Relaxed structures: P42/ncm AuI(001) on I41/amd YVO4(110)

5 cells of AuI(001) on 3 of YVO4(110), with [110] along [001]; the film is strained by +3.9% and −0.4% in the plane and −1.4% along its normal. The learned potential PET-MAD placed the film on the substrate, for up to three pairs of terminations. DFT then relaxed up to 6 Å on each side of the interface, with the rest of the substrate held and the rest of the film rigid, and the same atoms of each slab alone.

The interface (30 Au, 30 I, 96 O, 24 V and 24 Y atoms), relaxed in r2SCAN+rVV10:
204
Lattice="3.3322 5.3275 0 -14.4424 5.3275 0 0 0 53.76" pbc="T T F"
O -1.31 1.211 6.643
O -7.198 4.115 6.635
O -1.273 4.115 6.635
O -9.827 6.539 6.643
O -3.902 6.539 6.643
O -9.791 9.442 6.635
V -7.222 2.665 7.506
V -1.297 2.665 7.506
V -9.815 7.992 7.506
Y -11.483 5.328 7.735
Y -5.558 5.328 7.735
Y 0.367 5.328 7.735
O -2.73 2.297 8.456
O -5.796 3.033 8.466
O 0.129 3.033 8.466
O -11.248 7.624 8.456
O -5.323 7.624 8.456
O -8.389 8.361 8.466
O -9.903 4.912 9.233
O -3.978 4.912 9.233
O 1.947 4.912 9.233
O -13.063 5.749 9.227
O -7.138 5.749 9.227
O -1.214 5.749 9.227
V 0 0.001 10.144
Y -4.259 2.664 10.091
Y 1.666 2.664 10.091
V -8.518 5.328 10.144
V -2.593 5.328 10.144
Y -6.851 7.992 10.091
O -0.196 1.411 11.065
O -8.316 3.914 11.058
O -2.392 3.914 11.058
O -8.714 6.738 11.065
O -2.789 6.738 11.065
O -10.909 9.241 11.058
O -3.16 1.415 11.712
O -5.356 3.912 11.714
O 0.569 3.912 11.714
O -11.678 6.742 11.712
O -5.753 6.742 11.712
O -7.948 9.239 11.714
Y -7.221 2.664 12.644
Y -1.296 2.664 12.644
V -11.48 5.327 12.644
V -5.555 5.327 12.644
V 0.37 5.327 12.644
Y -9.814 7.991 12.644
O -12.848 4.892 13.573
O -6.923 4.892 13.573
O -0.998 4.892 13.573
O -10.112 5.763 13.573
O -4.187 5.763 13.573
O 1.738 5.763 13.573
O -5.627 2.228 14.227
O 0.298 2.228 14.227
O -2.891 3.099 14.227
O -8.219 7.556 14.227
O -11.409 8.427 14.227
O -5.484 8.427 14.227
Y 0 0 15.155
V -4.259 2.664 15.155
V 1.666 2.664 15.155
Y -8.518 5.327 15.155
Y -2.593 5.327 15.155
V -6.851 7.991 15.155
O -10.391 4.084 16.084
O -4.466 4.084 16.084
O 1.459 4.084 16.084
O -12.569 6.571 16.084
O -6.644 6.571 16.084
O -0.72 6.571 16.084
O -1.089 1.244 16.738
O -7.428 4.084 16.738
O -1.503 4.084 16.738
O -9.607 6.571 16.738
O -3.682 6.571 16.738
O -10.021 9.411 16.738
V -7.221 2.664 17.667
V -1.296 2.664 17.667
Y -11.48 5.327 17.667
Y -5.555 5.327 17.667
Y 0.37 5.327 17.667
V -9.814 7.991 17.667
O -2.664 2.228 18.596
O -5.854 3.099 18.596
O 0.071 3.099 18.596
O -11.182 7.556 18.596
O -5.257 7.556 18.596
O -8.446 8.427 18.596
O -9.885 4.892 19.25
O -3.96 4.892 19.25
O 1.964 4.892 19.25
O -13.075 5.763 19.25
O -7.15 5.763 19.25
O -1.225 5.763 19.25
V 0 0 20.179
Y -4.259 2.664 20.179
Y 1.666 2.664 20.179
V -8.518 5.327 20.179
V -2.593 5.327 20.179
Y -6.851 7.991 20.179
O -0.208 1.415 21.105
O -8.309 3.912 21.105
O -2.393 3.912 21.108
O -8.717 6.741 21.116
O -2.793 6.742 21.109
O -10.91 9.242 21.116
O 0.554 3.924 21.746
O -5.74 6.73 21.745
O -3.187 1.412 21.763
O -5.333 3.913 21.764
O -11.685 6.735 21.764
O -7.941 9.246 21.765
Y -7.2 2.664 22.71
Y -1.32 2.662 22.709
V -11.479 5.327 22.69
V -5.539 5.329 22.68
V 0.35 5.324 22.681
Y -9.813 7.991 22.722
O -12.862 4.904 23.605
O -6.933 4.91 23.577
O -1.025 4.901 23.606
O 1.745 5.744 23.578
O -10.097 5.75 23.606
O -4.165 5.752 23.608
O 0.25 2.266 24.279
O -5.438 8.389 24.279
O -5.693 2.298 24.368
O -2.833 3.026 24.363
O -8.289 7.634 24.365
O -11.341 8.347 24.36
Y -8.496 5.326 25.091
Y -2.597 5.323 25.136
Y 3.311 5.329 25.086
V -4.261 2.658 25.312
V 1.64 2.661 25.258
V -6.825 7.994 25.26
O 1.59 4.139 26.076
O -6.769 6.517 26.076
O -10.111 4.087 26.183
O -4.25 4.102 26.192
O -0.935 6.534 26.182
O -12.848 6.569 26.183
I -2.242 2.96 28.919
I -3.111 7.265 28.891
I -11.572 5.127 28.976
I 1.999 4.013 29.09
I -7.355 6.22 29.056
Au -0.968 2.204 31.089
Au -3.513 3.765 31.076
Au -10.331 4.272 31.117
Au -12.843 5.899 31.131
Au -1.879 6.43 31.064
Au -4.422 7.973 31.06
Au 0.703 4.864 31.189
Au -6.107 5.307 31.165
Au -8.655 6.911 31.216
Au -11.179 8.57 31.237
I 0.276 1.381 33.241
I -9.013 3.431 33.218
I -4.77 4.501 33.256
I -0.664 5.666 33.26
I -9.913 7.724 33.361
I -2.261 2.942 35.946
I 1.96 4.007 35.946
I -11.593 5.073 35.946
I -7.372 6.138 35.946
I -3.151 7.204 35.946
Au -3.093 1.609 38.04
Au 1.129 2.674 38.04
Au -5.648 3.209 38.038
Au -1.427 4.275 38.038
Au -8.203 4.805 38.04
Au 2.795 5.34 38.038
Au -3.982 5.871 38.04
Au -10.759 6.406 38.038
Au -6.537 7.471 38.038
Au -9.092 9.067 38.04
I 0.293 1.344 40.135
I -9.039 3.475 40.135
I -4.817 4.541 40.135
I -0.596 5.606 40.135
I -9.928 7.737 40.135
I -2.258 2.943 42.802
I 1.964 4.008 42.802
I -11.59 5.074 42.802
I -7.368 6.139 42.802
I -3.147 7.205 42.802
Au -0.983 2.137 44.957
Au -3.535 3.749 44.955
Au -10.315 4.268 44.957
Au 0.686 4.814 44.955
Au -6.093 5.333 44.957
Au -12.867 5.88 44.955
Au -1.872 6.399 44.957
Au -8.645 6.945 44.955
Au -4.424 8.011 44.955
Au -11.204 8.53 44.957
I 0.297 1.348 47.115
I -9.035 3.479 47.115
I -4.813 4.544 47.115
I -0.592 5.61 47.115
I -9.924 7.741 47.115

The strained slab of P42/ncm AuI(001) alone (30 Au and 30 I atoms), relaxed in r2SCAN+rVV10:
60
Lattice="3.3322 5.3275 0 -14.4424 5.3275 0 0 0 32" pbc="T T F"
I -2.258 2.944 6.941
I 1.966 4.008 6.941
I -11.587 5.073 6.942
I -7.367 6.139 6.94
I -3.144 7.203 6.941
Au -0.988 2.143 9.088
Au -3.534 3.735 9.088
Au -10.316 4.272 9.089
Au 0.689 4.8 9.088
Au -6.096 5.338 9.087
Au -12.864 5.865 9.089
Au -1.874 6.403 9.089
Au -8.643 6.93 9.088
Au -4.42 7.995 9.089
Au -11.206 8.535 9.088
I 0.293 1.337 11.223
I -9.036 3.466 11.225
I -4.819 4.533 11.224
I -0.594 5.598 11.225
I -9.927 7.729 11.223
I -2.267 2.938 13.904
I 1.954 4.003 13.904
I -11.599 5.069 13.904
I -7.378 6.134 13.904
I -3.156 7.2 13.904
Au -3.098 1.605 15.998
Au 1.123 2.67 15.998
Au -5.654 3.205 15.996
Au -1.432 4.271 15.996
Au -8.209 4.801 15.998
Au 2.789 5.336 15.996
Au -3.988 5.867 15.998
Au -10.764 6.402 15.996
Au -6.543 7.468 15.996
Au -9.098 9.063 15.998
I 0.287 1.34 18.092
I -9.044 3.471 18.092
I -4.823 4.537 18.092
I -0.602 5.602 18.092
I -9.934 7.733 18.092
I -2.263 2.939 20.76
I 1.958 4.004 20.76
I -11.595 5.07 20.76
I -7.374 6.135 20.76
I -3.153 7.201 20.76
Au -0.988 2.133 22.915
Au -3.541 3.745 22.913
Au -10.32 4.264 22.915
Au 0.681 4.81 22.913
Au -6.099 5.329 22.915
Au -12.872 5.876 22.913
Au -1.877 6.395 22.915
Au -8.651 6.941 22.913
Au -4.43 8.007 22.913
Au -11.209 8.526 22.915
I 0.292 1.344 25.073
I -9.04 3.475 25.073
I -4.819 4.54 25.073
I -0.598 5.606 25.073
I -9.93 7.737 25.073
